Relaxed structures: Fm-3m Pt(111) on P21/c Bi2O3(010)

12 cells of Pt(111) on 2 of Bi2O3(010), with [2-31] along [101]; the film is strained by +3.6% and −3.3% in the plane and −0.1% along its normal. The learned potential PET-MAD placed the film on the substrate, for up to three pairs of terminations. DFT then relaxed up to 6 Å on each side of the interface, with the rest of the substrate held and the rest of the film rigid, and the same atoms of each slab alone.

The interface (Bi40O60Pt72), relaxed in r2SCAN+rVV10:
172
Lattice="-2.9983 6.8692 0 -8.7405 -6.8692 0 0 0 46.08" pbc="T T F"
O -8.21 -2.061 6.731
O -5.339 4.808 6.731
Bi -6.377 -1.073 6.794
Bi -3.506 5.796 6.794
O -5.357 -2.629 7.788
O -2.486 4.24 7.788
Bi -8.308 1.818 7.924
Bi -2.438 1.818 7.924
O -10.24 0.028 8.071
O -4.371 0.028 8.071
O -7.157 -0.113 8.54
O -1.288 -0.113 8.54
Bi -9.274 -2.022 8.561
Bi -3.404 -2.022 8.561
O -9.299 -4.359 8.679
O -6.428 2.51 8.679
Bi -8.225 -6.011 9.742
Bi -5.354 0.858 9.742
O -6.234 -4.846 9.798
O -3.363 2.023 9.798
Bi -6.779 -2.48 10.845
O -10.747 -1.4 10.75
O -4.878 -1.4 10.75
Bi -3.908 4.389 10.845
O -7.78 -0.859 11.947
O -1.91 -0.859 11.947
Bi -7.925 1.535 11.962
Bi -2.056 1.535 11.962
O -8.689 -3.513 12.075
O -5.818 3.356 12.075
O -5.921 -3.356 12.59
O -3.05 3.513 12.59
Bi -9.683 -1.535 12.703
Bi -3.814 -1.535 12.703
O -9.829 0.859 12.717
O -3.959 0.859 12.717
Bi -7.825 -4.363 13.84
Bi -4.954 2.506 13.84
O -6.9 1.423 13.953
O -1.03 1.423 13.953
O -8.335 -2.012 14.741
O -5.464 4.857 14.741
Bi -6.389 -0.928 14.854
Bi -3.518 5.941 14.854
O -5.395 -2.576 15.976
Bi -8.248 1.9 15.991
Bi -2.378 1.9 15.991
O -2.524 4.293 15.976
O -10.354 0.079 16.104
O -4.485 0.079 16.104
O -7.254 -0.079 16.619
O -1.384 -0.079 16.619
O -9.215 -4.294 16.746
Bi -9.361 -1.9 16.731
Bi -3.491 -1.9 16.731
O -6.344 2.576 16.746
Bi -8.221 -5.941 17.869
Bi -5.35 0.928 17.869
O -6.275 -4.857 17.982
O -3.404 2.012 17.982
O -10.708 -1.423 18.77
O -4.839 -1.423 18.77
Bi -6.785 -2.506 18.883
Bi -3.914 4.363 18.883
O -7.78 -0.859 20.005
O -1.91 -0.859 20.005
Bi -7.925 1.535 20.02
Bi -2.056 1.535 20.02
O -8.689 -3.513 20.133
O -5.818 3.356 20.133
O -5.921 -3.356 20.647
O -3.05 3.513 20.647
Bi -9.67 -1.537 20.733
Bi -3.823 -1.528 20.737
O -3.97 0.848 20.747
O -9.846 0.852 20.72
Bi -7.831 -4.398 21.881
Bi -5.009 2.476 21.894
O -1.042 1.422 21.984
O -6.991 1.483 22.032
Bi -3.481 5.832 22.805
O -8.294 -2.089 22.913
Bi -6.353 -0.95 22.944
O -5.431 4.764 22.87
O -5.304 -2.551 24.024
O -10.338 -0.011 23.994
O -4.484 0.036 24.046
Bi -2.427 1.925 23.962
O -2.479 4.285 24.014
Bi -8.269 1.997 24.082
O -1.415 -0.083 24.451
O -9.226 -4.321 24.645
O -7.252 -0.022 24.636
O -6.305 2.627 24.705
Bi -9.299 -1.933 24.812
Bi -3.387 -1.85 24.811
Bi -8.387 -5.998 25.642
Bi -5.417 0.986 25.816
O -6.572 -4.816 25.948
O -3.222 1.69 25.978
Pt -2.66 1.613 27.941
Pt -6.672 -4.676 28.001
Pt -9.49 -0.788 28.046
Pt -9.201 -3.552 28.054
Pt -4.558 -3.013 28.076
Pt -7.048 -1.896 28.084
Pt -2.399 -1.381 28.077
Pt -0.252 0.309 28.135
Pt -7.304 0.923 28.12
Pt -2.936 4.394 28.088
Pt -4.848 -0.291 28.154
Pt -5.149 2.713 28.168
Pt -7.63 -3.473 30.324
Pt -3.257 0.024 30.346
Pt -10.35 0.59 30.336
Pt -1.117 1.718 30.266
Pt -8.161 2.288 30.348
Pt -10.079 -2.283 30.379
Pt -5.453 -1.732 30.414
Pt -7.907 -0.589 30.382
Pt -5.723 1.136 30.409
Pt -3.536 2.876 30.371
Pt -5.989 4.03 30.426
Pt -3.8 5.735 30.394
Pt -8.237 -4.978 32.577
Pt -6.047 -3.271 32.598
Pt -8.483 -2.126 32.607
Pt -3.841 -1.514 32.629
Pt -10.933 -0.957 32.614
Pt -6.312 -0.392 32.626
Pt -1.659 0.202 32.594
Pt -8.773 0.755 32.599
Pt -4.124 1.336 32.608
Pt -6.59 2.48 32.626
Pt -1.93 3.035 32.587
Pt -4.378 4.2 32.627
Pt -8.814 -6.5 34.841
Pt -6.628 -4.783 34.841
Pt -9.085 -3.638 34.841
Pt -4.443 -3.066 34.841
Pt -6.9 -1.921 34.841
Pt -2.258 -1.349 34.841
Pt -9.356 -0.776 34.841
Pt -4.715 -0.204 34.841
Pt -7.171 0.941 34.841
Pt -2.529 1.514 34.841
Pt -4.986 2.659 34.841
Pt -2.8 4.376 34.841
Pt -7.495 -3.433 37.081
Pt -9.951 -2.288 37.081
Pt -5.309 -1.716 37.081
Pt -7.766 -0.571 37.081
Pt -3.124 0.002 37.081
Pt -10.222 0.574 37.081
Pt -5.58 1.146 37.081
Pt -0.939 1.719 37.081
Pt -8.037 2.291 37.081
Pt -3.395 2.864 37.081
Pt -5.851 4.009 37.081
Pt -3.666 5.726 37.081
Pt -8.088 -4.947 39.357
Pt -5.903 -3.23 39.357
Pt -8.359 -2.085 39.357
Pt -3.718 -1.513 39.357
Pt -10.815 -0.94 39.357
Pt -6.174 -0.368 39.357
Pt -1.533 0.204 39.357
Pt -8.63 0.777 39.357
Pt -3.989 1.349 39.357
Pt -6.445 2.494 39.357
Pt -1.804 3.067 39.357
Pt -4.26 4.211 39.357

The strained slab of Fm-3m Pt(111) alone (Pt72), relaxed in r2SCAN+rVV10:
72
Lattice="-2.9983 6.8692 0 -8.7405 -6.8692 0 0 0 25.6" pbc="T T F"
Pt -6.811 -4.776 7.196
Pt -9.267 -3.632 7.197
Pt -4.625 -3.057 7.197
Pt -7.082 -1.916 7.196
Pt -2.441 -1.343 7.197
Pt -9.537 -0.769 7.196
Pt -4.896 -0.195 7.196
Pt -0.256 0.374 7.197
Pt -7.353 0.947 7.196
Pt -2.71 1.522 7.197
Pt -5.168 2.663 7.196
Pt -2.982 4.383 7.196
Pt -7.658 -3.439 9.463
Pt -10.114 -2.295 9.462
Pt -5.473 -1.721 9.462
Pt -7.929 -0.577 9.462
Pt -3.288 -0.005 9.462
Pt -10.385 0.568 9.462
Pt -5.744 1.14 9.463
Pt -1.103 1.712 9.463
Pt -8.2 2.285 9.462
Pt -3.559 2.858 9.462
Pt -6.015 4.002 9.463
Pt -3.83 5.719 9.463
Pt -8.247 -4.969 11.693
Pt -6.062 -3.252 11.693
Pt -8.518 -2.107 11.693
Pt -3.877 -1.534 11.693
Pt -10.974 -0.962 11.693
Pt -6.333 -0.39 11.693
Pt -1.692 0.183 11.693
Pt -8.789 0.755 11.693
Pt -4.148 1.328 11.693
Pt -6.604 2.472 11.693
Pt -1.963 3.045 11.694
Pt -4.419 4.19 11.693
Pt -8.838 -6.485 13.922
Pt -6.652 -4.767 13.922
Pt -9.108 -3.622 13.922
Pt -4.467 -3.05 13.922
Pt -6.923 -1.905 13.922
Pt -2.282 -1.333 13.922
Pt -9.38 -0.76 13.922
Pt -4.738 -0.188 13.922
Pt -7.194 0.957 13.922
Pt -2.553 1.53 13.922
Pt -5.009 2.674 13.922
Pt -2.824 4.392 13.922
Pt -7.518 -3.417 16.163
Pt -9.975 -2.272 16.163
Pt -5.333 -1.7 16.163
Pt -7.789 -0.555 16.163
Pt -3.148 0.017 16.163
Pt -10.245 0.59 16.163
Pt -5.604 1.162 16.163
Pt -0.963 1.735 16.163
Pt -8.06 2.307 16.163
Pt -3.419 2.88 16.163
Pt -5.875 4.024 16.163
Pt -3.69 5.742 16.163
Pt -8.112 -4.932 18.439
Pt -5.927 -3.214 18.439
Pt -8.383 -2.069 18.439
Pt -3.742 -1.497 18.439
Pt -10.839 -0.925 18.439
Pt -6.198 -0.352 18.439
Pt -1.556 0.22 18.439
Pt -8.654 0.793 18.439
Pt -4.013 1.365 18.439
Pt -6.469 2.51 18.439
Pt -1.828 3.083 18.439
Pt -4.284 4.227 18.439
